Relaxed surfaces of Bi2Nb11 (I4/mmm)

Miller indices refer to the conventional cell with roughly a = 3.3 Å, c = 45.3 Å. A slab's termination, or an adsorbate's site, needn't be the most stable one. Unless it was free, the lattice is the bulk crystal's, which may come from another functional.

A (001) slab (Bi2Nb11), relaxed in PBEsol:
13
Lattice="3.3376 0 0 0 3.3376 0 0 0 34.3225" pbc="T T F"
Bi 0 0 7.406
Nb 1.669 1.669 9.294
Nb 0 0 10.761
Nb 1.669 1.669 12.342
Nb 0 0 13.986
Nb 1.669 1.669 15.548
Nb 0 0 17.161
Nb 1.669 1.669 18.774
Nb 0 0 20.337
Nb 1.669 1.669 21.981
Nb 0 0 23.561
Nb 1.669 1.669 25.028
Bi 0 0 26.917
